Relaxed crystal structures

Mg4Te3Se (P-4m2), relaxed in HSE06:
{"group": "P-4m2", "cell": {"a": 4.491, "c": 12.593}, "sites": [["Mg", "2g", 0, 0.5, 0.1313], ["Mg", "2g", 0, 0.5, 0.6077], ["Te", "1a", 0, 0, 0], ["Te", "2f", 0.5, 0.5, 0.2621], ["Se", "1d", 0, 0, 0.5]]}

Mg4Te3S (Pmm2), relaxed in HSE06:
{"group": "Pmm2", "cell": {"a": 4.429, "b": 8.917, "c": 6.201}, "sites": [["Mg", "1a", 0, 0, 0], ["Mg", "1b", 0, 0.5, 0.0612], ["Mg", "2h", 0.5, 0.2736, 0.4967], ["Te", "1c", 0.5, 0, 0.2694], ["Te", "2g", 0, 0.2642, 0.766], ["S", "1d", 0.5, 0.5, 0.2635]]}
